Relaxed crystal structures

Y2MnSe4 (Fd-3m), relaxed in HSE06:
{"group": "Fd-3m", "origin": 2, "cell": {"a": 11.609}, "sites": [["Y", "16c", 0, 0, 0], ["Mn", "8b", 0.375, 0.375, 0.375], ["Se", "32e", 0.246, 0.246, 0.246]]}

KMnI3 (P21/c), relaxed in HSE06:
{"group": "P2_1/c", "cell": {"a": 8.753, "b": 9.86, "c": 13.515, "beta": 122.54}, "sites": [["K", "4e", 0.0666, 0.2381, 0.4426], ["Mn", "4e", 0.446, 0.0205, 0.3556], ["I", "4e", 0.0978, 0.065, 0.1859], ["I", "4e", 0.2917, 0.0031, 0.6879], ["I", "4e", 0.4602, 0.7145, 0.9738]]}

KMnI3 (Pnma), relaxed in HSE06:
{"group": "Pnma", "cell": {"a": 10.291, "b": 4.391, "c": 16.449}, "sites": [["K", "4c", 0.4452, 0.25, 0.8239], ["Mn", "4c", 0.1626, 0.25, 0.0528], ["I", "4c", 0.2757, 0.25, 0.2079], ["I", "4c", 0.1724, 0.25, 0.4921], ["I", "4c", 0.0201, 0.25, 0.8991]]}

Ba8Mn8O21 (Pm), relaxed in HSE06:
{"group": "Pm", "cell": {"a": 5.683, "b": 9.327, "c": 9.861, "beta": 90.37}, "sites": [["Ba", "1a", 0, 0, 0], ["Ba", "1a", 0.48, 0, 0.5005], ["Ba", "1b", 0.4946, 0.5, 0.8346], ["Ba", "1b", 0.9795, 0.5, 0.3318], ["Ba", "2c", 0.481, 0.2638, 0.1692], ["Ba", "2c", 0.9811, 0.2185, 0.6604], ["Mn", "2c", 0.0007, 0.1398, 0.3353], ["Mn", "2c", 0.4872, 0.1382, 0.833], ["Mn", "2c", 0.5025, 0.3589, 0.5039], ["Mn", "2c", 0.9857, 0.3541, 0.9995], ["O", "1a", 0.2161, 0, 0.2607], ["O", "1a", 0.2701, 0, 0.7622], ["O", "1a", 0.4933, 0, 0.9767], ["O", "1a", 0.7002, 0, 0.7597], ["O", "1a", 0.9797, 0, 0.4777], ["O", "1b", 0.2014, 0.5, 0.0529], ["O", "1b", 0.4804, 0.5, 0.3646], ["O", "1b", 0.7164, 0.5, 0.5847], ["O", "1b", 0.7694, 0.5, 0.0503], ["O", "2c", 0.2376, 0.2509, 0.9094], ["O", "2c", 0.2375, 0.2683, 0.4339], ["O", "2c", 0.4814, 0.2509, 0.6727], ["O", "2c", 0.7362, 0.2507, 0.9083], ["O", "2c", 0.736, 0.2335, 0.4043], ["O", "2c", 0.9777, 0.2382, 0.1705]]}

BaMnO3 (P63/mmc), relaxed in HSE06:
{"group": "P6_3/mmc", "cell": {"a": 5.628, "c": 9.183}, "sites": [["Ba", "2a", 0, 0, 0], ["Ba", "2c", "1/3", "2/3", 0.25], ["Mn", "4f", "1/3", "2/3", 0.6127], ["O", "6g", 0.5, 0, 0], ["O", "6h", 0.1892, 0.3784, 0.75]]}

MnGa2Se4 (I-4), relaxed in HSE06:
{"group": "I-4", "cell": {"a": 5.739, "c": 10.874}, "sites": [["Mn", "2a", 0, 0, 0], ["Ga", "2b", 0, 0, 0.5], ["Ga", "2c", 0, 0.5, 0.25], ["Se", "8g", 0.2347, 0.2434, 0.6336]]}

SrAg3F6 (Cmmm), relaxed in HSE06:
{"group": "Cmmm", "cell": {"a": 7.504, "b": 11.737, "c": 3.988}, "sites": [["Ag", "2a", 0, 0, 0], ["Ag", "4f", 0.25, 0.25, 0.5], ["Sr", "2b", 0.5, 0, 0], ["F", "4j", 0, 0.3755, 0.5], ["F", "8p", 0.2047, 0.117, 0]]}

BaGd2O4 (Pnma), relaxed in HSE06:
{"group": "Pnma", "cell": {"a": 10.507, "b": 3.51, "c": 12.261}, "sites": [["Ba", "4c", 0.247, 0.25, 0.1478], ["Gd", "4c", 0.0749, 0.25, 0.3883], ["Gd", "4c", 0.0777, 0.25, 0.8898], ["O", "4c", 0.0718, 0.25, 0.5747], ["O", "4c", 0.2903, 0.25, 0.8364], ["O", "4c", 0.3821, 0.25, 0.5193], ["O", "4c", 0.4818, 0.25, 0.2831]]}
